Relaxed surfaces of Ag5Ga3Te8 (P-4)

Miller indices refer to the conventional cell with roughly a = 6.3 Å, c = 12.1 Å. A slab's termination, or an adsorbate's site, needn't be the most stable one. Unless it was free, the lattice is the bulk crystal's, which may come from another functional.

A (001) slab (10 Ag, 6 Ga and 16 Te atoms), relaxed in r2SCAN with the first 16 atoms held:
32
Lattice="6.2793 0 0 0 12.5587 0 0 0 25.2564" pbc="T T F"
Ga 3.14 0 10.321
Ga 3.14 6.279 10.321
Ag 0 3.14 10.371
Ag 0 9.419 10.371
Te 1.669 1.556 11.91
Te 4.611 4.723 11.91
Te 1.669 7.835 11.91
Te 4.611 11.003 11.91
Ag 0 0 13.443
Ga 3.14 3.14 13.443
Ag 0 6.279 13.443
Ga 3.14 9.419 13.443
Te 4.723 1.669 14.976
Te 1.556 4.611 14.976
Te 4.723 7.948 14.976
Te 1.556 10.89 14.976
Ag 4.77 4.624 8.546
Ag 4.77 10.903 8.546
Te 1.449 5.12 8.611
Te 1.449 11.4 8.611
Te 4.807 1.257 8.698
Te 4.807 7.537 8.698
Ag 2.65 2.794 8.757
Ag 2.65 9.073 8.757
Ga 0 3.138 16.528
Ga 0 9.418 16.528
Ag 3.137 0.004 16.597
Ag 3.137 6.283 16.597
Te 0.926 1.062 18.068
Te 5.345 5.213 18.065
Te 0.926 7.341 18.068
Te 5.345 11.492 18.065

A (001) slab with CO2H added as an adsorbate (10 Ag, 1 C, 6 Ga, 1 H, 2 O and 16 Te atoms), relaxed in r2SCAN with the first 16 atoms held:
36
Lattice="6.2793 0 0 0 12.5587 0 0 0 25.2564" pbc="T T F"
Ag 4.77 4.624 7.296
Ag 4.77 10.903 7.296
Te 4.807 1.257 7.448
Te 1.449 5.12 7.361
Te 4.807 7.537 7.448
Te 1.449 11.4 7.361
Ag 2.65 2.794 7.507
Ag 2.65 9.073 7.507
Ga 3.14 0 9.071
Ag 0 3.14 9.121
Ga 3.14 6.279 9.071
Ag 0 9.419 9.121
Te 1.669 1.556 10.66
Te 4.611 4.723 10.66
Te 1.669 7.835 10.66
Te 4.611 11.003 10.66
Ga 3.097 3.171 12.199
Ga 3.181 9.376 12.187
Ag 0.027 12.54 12.241
Ag 6.277 6.294 12.301
Te 4.611 1.627 13.654
Te 1.698 10.911 13.698
Te 1.526 4.529 13.797
Te 4.699 7.992 13.827
Ga 0.022 9.59 15.242
Ga 6.085 3.064 15.293
Ag 3.145 0.042 15.421
Ag 3.139 6.188 15.411
Te 0.951 1.116 16.768
Te 4.997 4.779 16.838
Te 1.196 7.746 16.788
Te 5.382 11.561 16.856
O 3.868 9.048 17.296
C 2.691 9.219 17.46
H 1.262 10.325 18.101
O 2.237 10.305 18.086

A (001) slab with CO2H added as an adsorbate (10 Ag, 1 C, 6 Ga, 1 H, 2 O and 16 Te atoms), relaxed in r2SCAN with the first 16 atoms held:
36
Lattice="6.2793 0 0 0 12.5587 0 0 0 25.2564" pbc="T T F"
Te 0.926 1.062 5.939
Te 5.345 5.213 5.942
Te 0.926 7.341 5.939
Te 5.345 11.492 5.942
Ag 3.137 0.004 7.409
Ag 3.137 6.283 7.409
Ga 0 3.138 7.478
Ga 0 9.418 7.478
Te 4.723 1.669 9.03
Te 1.556 4.611 9.03
Te 4.723 7.948 9.03
Te 1.556 10.89 9.03
Ag 0 0 10.563
Ga 3.14 3.14 10.563
Ag 0 6.279 10.563
Ga 3.14 9.419 10.563
Te 1.691 1.561 12.108
Te 1.577 7.935 12.072
Te 4.641 10.938 12.109
Te 4.575 4.738 12.153
Ga 3.061 6.445 13.615
Ga 3.169 12.51 13.64
Ag 0.332 3.294 13.769
Ag 6.278 9.43 13.848
Te 4.913 1.331 15.085
Te 4.68 7.649 15.28
Te 1.627 11.153 15.294
Ag 2.854 2.966 15.373
Ag 4.963 4.847 15.405
Te 1.533 5.243 15.479
Ag 3.498 9.792 16.549
Ag 5.533 11.971 16.839
O 4.772 9.567 18.433
C 5.539 10.538 18.386
O 0.161 10.666 19.369
H 0.035 9.915 19.981

A (001) slab (10 Ag, 6 Ga and 16 Te atoms), relaxed in r2SCAN with the first 16 atoms held:
32
Lattice="6.2793 0 0 0 12.5587 0 0 0 25.2564" pbc="T T F"
Ag 4.77 4.624 7.296
Ag 4.77 10.903 7.296
Te 4.807 1.257 7.448
Te 1.449 5.12 7.361
Te 4.807 7.537 7.448
Te 1.449 11.4 7.361
Ag 2.65 2.794 7.507
Ag 2.65 9.073 7.507
Ga 3.14 0 9.071
Ag 0 3.14 9.121
Ga 3.14 6.279 9.071
Ag 0 9.419 9.121
Te 1.669 1.556 10.66
Te 4.611 4.723 10.66
Te 1.669 7.835 10.66
Te 4.611 11.003 10.66
Ga 3.141 3.136 12.148
Ga 3.142 9.415 12.149
Ag 0.002 0.004 12.289
Ag 0 6.285 12.288
Te 1.644 4.566 13.745
Te 1.645 10.845 13.746
Te 4.626 1.703 13.753
Te 4.626 7.982 13.755
Ga 6.277 3.135 15.242
Ga 6.278 9.415 15.243
Ag 3.132 6.273 15.415
Ag 3.133 12.553 15.415
Te 0.908 1.07 16.81
Te 5.361 5.199 16.807
Te 0.908 7.35 16.81
Te 5.361 11.48 16.807

A (001) slab with CO2H added as an adsorbate (10 Ag, 1 C, 6 Ga, 1 H, 2 O and 16 Te atoms), relaxed in r2SCAN with the first 16 atoms held:
36
Lattice="6.2793 0 0 0 12.5587 0 0 0 25.2564" pbc="T T F"
Te 0.926 1.062 5.939
Te 5.345 5.213 5.942
Te 0.926 7.341 5.939
Te 5.345 11.492 5.942
Ag 3.137 0.004 7.409
Ag 3.137 6.283 7.409
Ga 0 3.138 7.478
Ga 0 9.418 7.478
Te 4.723 1.669 9.03
Te 1.556 4.611 9.03
Te 4.723 7.948 9.03
Te 1.556 10.89 9.03
Ag 0 0 10.563
Ga 3.14 3.14 10.563
Ag 0 6.279 10.563
Ga 3.14 9.419 10.563
Te 1.71 1.551 12.099
Te 4.601 4.698 12.14
Te 1.552 7.954 12.084
Te 4.698 10.897 12.123
Ga 3.028 6.372 13.535
Ga 3.253 12.525 13.611
Ag 0.248 3.067 13.898
Ag 0.084 9.467 14.019
Te 4.901 1.18 15.29
Ag 2.883 2.907 15.308
Ag 4.965 4.859 15.333
Te 4.556 7.658 15.25
Te 1.643 11.391 15.335
Te 1.522 5.187 15.42
Ag 2.235 8.743 16.207
Ag 4.103 10.891 16.356
O 5.866 10.227 17.431
O 0.819 8.414 17.876
C 6.112 9.162 18.06
H 5.41 8.857 18.858

A (001) slab with CO2H added as an adsorbate (10 Ag, 1 C, 6 Ga, 1 H, 2 O and 16 Te atoms), relaxed in r2SCAN with the first 16 atoms held:
36
Lattice="6.2793 0 0 0 12.5587 0 0 0 25.2564" pbc="T T F"
Ag 4.77 4.624 7.296
Ag 4.77 10.903 7.296
Te 4.807 1.257 7.448
Te 1.449 5.12 7.361
Te 4.807 7.537 7.448
Te 1.449 11.4 7.361
Ag 2.65 2.794 7.507
Ag 2.65 9.073 7.507
Ga 3.14 0 9.071
Ag 0 3.14 9.121
Ga 3.14 6.279 9.071
Ag 0 9.419 9.121
Te 1.669 1.556 10.66
Te 4.611 4.723 10.66
Te 1.669 7.835 10.66
Te 4.611 11.003 10.66
Ga 3.053 3.21 12.212
Ga 3.21 9.356 12.187
Ag 0.024 12.541 12.173
Ag 0.104 6.158 12.346
Te 4.565 1.563 13.557
Te 1.775 11.009 13.609
Te 4.823 8.023 13.847
Te 1.63 4.53 13.989
Ga 6.191 2.846 15.115
Ga 0.092 9.781 15.143
Ag 3.082 0.119 15.447
O 5.152 4.129 16.06
Ag 3.981 7.451 16.434
C 4.112 3.76 16.75
Te 0.89 1.065 16.84
Te 5.258 11.586 16.767
O 3.724 2.619 16.928
Te 1.571 8.613 17.035
H 3.579 4.622 17.194
Te 6.102 6.773 17.949

A (001) slab (10 Ag, 6 Ga and 16 Te atoms), relaxed in r2SCAN with the first 16 atoms held:
32
Lattice="6.2793 0 0 0 12.5587 0 0 0 25.2564" pbc="T T F"
Te 0.926 1.062 5.939
Te 5.345 5.213 5.942
Te 0.926 7.341 5.939
Te 5.345 11.492 5.942
Ag 3.137 0.004 7.409
Ag 3.137 6.283 7.409
Ga 0 3.138 7.478
Ga 0 9.418 7.478
Te 4.723 1.669 9.03
Te 1.556 4.611 9.03
Te 4.723 7.948 9.03
Te 1.556 10.89 9.03
Ag 0 0 10.563
Ga 3.14 3.14 10.563
Ag 0 6.279 10.563
Ga 3.14 9.419 10.563
Te 1.64 1.603 12.089
Te 4.621 4.676 12.138
Te 1.642 7.88 12.089
Te 4.619 10.959 12.136
Ga 3.133 0.059 13.623
Ga 3.141 6.339 13.625
Ag 0.22 3.179 13.868
Ag 0.213 9.463 13.86
Te 4.817 1.287 15.272
Te 4.827 7.574 15.273
Ag 2.747 2.902 15.41
Te 1.521 5.218 15.447
Ag 2.746 9.175 15.39
Te 1.523 11.491 15.447
Ag 4.852 4.723 15.489
Ag 4.85 10.993 15.494
